Relaxed crystal structures

LaCu3Al4O12 (Im-3), relaxed in r2SCAN:
{"group": "Im-3", "cell": {"a": 7.18}, "sites": [["La", "2a", 0, 0, 0], ["Cu", "6b", 0, 0.5, 0.5], ["Al", "8c", 0.25, 0.25, 0.25], ["O", "24g", 0, 0.3096, 0.1767]]}

LaAg3Al4O12 (Im-3), relaxed in r2SCAN:
{"group": "Im-3", "cell": {"a": 7.359}, "sites": [["La", "2a", 0, 0, 0], ["Ag", "6b", 0, 0.5, 0.5], ["Al", "8c", 0.25, 0.25, 0.25], ["O", "24g", 0, 0.2968, 0.1869]]}

Ag3BiAl4O12 (Im-3), relaxed in r2SCAN:
{"group": "Im-3", "cell": {"a": 7.339}, "sites": [["Bi", "2a", 0, 0, 0], ["Ag", "6b", 0, 0.5, 0.5], ["Al", "8c", 0.25, 0.25, 0.25], ["O", "24g", 0, 0.2963, 0.1859]]}

TlAg3Al4O12 (Im-3), relaxed in r2SCAN:
{"group": "Im-3", "cell": {"a": 7.304}, "sites": [["Tl", "2a", 0, 0, 0], ["Ag", "6b", 0, 0.5, 0.5], ["Al", "8c", 0.25, 0.25, 0.25], ["O", "24g", 0, 0.2954, 0.1847]]}

Ag2BiCuAl4O12 (Immm), relaxed in HSE06:
{"group": "Immm", "cell": {"a": 7.351, "b": 7.196, "c": 7.247}, "sites": [["Bi", "2a", 0, 0, 0], ["Ag", "2b", 0, 0.5, 0.5], ["Ag", "2c", 0.5, 0.5, 0], ["Cu", "2d", 0.5, 0, 0.5], ["Al", "8k", 0.25, 0.25, 0.25], ["O", "8l", 0, 0.3096, 0.1759], ["O", "8m", 0.181, 0, 0.2965], ["O", "8n", 0.299, 0.1851, 0]]}

Ag2BiCuAl4O12 (Pmmm), relaxed in r2SCAN:
{"group": "Pmmm", "cell": {"a": 7.292, "b": 7.236, "c": 7.32}, "sites": [["Bi", "1a", 0, 0, 0], ["Bi", "1h", 0.5, 0.5, 0.5], ["Cu", "1e", 0, 0.5, 0], ["Cu", "1b", 0.5, 0, 0], ["Ag", "1c", 0, 0, 0.5], ["Ag", "1d", 0.5, 0, 0.5], ["Ag", "1f", 0.5, 0.5, 0], ["Ag", "1g", 0, 0.5, 0.5], ["Al", "8A", 0.2511, 0.2499, 0.2464], ["O", "4u", 0, 0.307, 0.1742], ["O", "4v", 0.5, 0.2031, 0.3137], ["O", "4w", 0.1831, 0, 0.2939], ["O", "4x", 0.3132, 0.5, 0.2011], ["O", "4y", 0.3095, 0.1768, 0], ["O", "4z", 0.203, 0.3122, 0.5]]}

Ag2BiCuAl4O12 (Immm), relaxed in r2SCAN:
{"group": "Immm", "cell": {"a": 7.212, "b": 7.266, "c": 7.378}, "sites": [["Ag", "2a", 0, 0, 0], ["Ag", "2b", 0, 0.5, 0.5], ["Bi", "2c", 0.5, 0.5, 0], ["Cu", "2d", 0.5, 0, 0.5], ["Al", "8k", 0.25, 0.25, 0.25], ["O", "8l", 0, 0.2948, 0.3175], ["O", "8m", 0.1871, 0, 0.2022], ["O", "8n", 0.191, 0.3228, 0]]}

BiSc2GaAl4O12 (Pmmn), no spin, relaxed in r2SCAN:
{"group": "Pmmn", "origin": 2, "cell": {"a": 7.371, "b": 7.306, "c": 7.179}, "sites": [["Bi", "2a", 0.25, 0.25, 0.2213], ["Sc", "2a", 0.25, 0.25, 0.7237], ["Sc", "2b", 0.25, 0.75, 0.3145], ["Ga", "2b", 0.25, 0.75, 0.7643], ["Al", "4c", 0, 0, 0], ["Al", "4d", 0, 0, 0.5], ["O", "4e", 0.25, 0.0648, 0.9439], ["O", "4f", 0.4373, 0.25, 0.4937], ["O", "4e", 0.25, 0.565, 0.5715], ["O", "4f", 0.9462, 0.25, 0.0724], ["O", "8g", 0.4401, 0.5461, 0.2499]]}

Ag2BiCuAl4O12 (P-1), relaxed in r2SCAN:
{"group": "P-1", "cell": {"a": 6.35, "b": 6.341, "c": 6.347, "alpha": 109.75, "beta": 109.69, "gamma": 109.52}, "sites": [["Bi", "1a", 0, 0, 0], ["Ag", "1g", 0, 0.5, 0.5], ["Ag", "1e", 0.5, 0.5, 0], ["Al", "1f", 0.5, 0, 0.5], ["Cu", "1h", 0.5, 0.5, 0.5], ["Al", "1d", 0.5, 0, 0], ["Al", "1c", 0, 0.5, 0], ["Al", "1b", 0, 0, 0.5], ["O", "2i", 0.4847, 0.1642, 0.3029], ["O", "2i", 0.1321, 0.8256, 0.3101], ["O", "2i", 0.304, 0.5009, 0.1867], ["O", "2i", 0.2993, 0.1132, 0.8148], ["O", "2i", 0.176, 0.2917, 0.4783], ["O", "2i", 0.8165, 0.297, 0.1112]]}
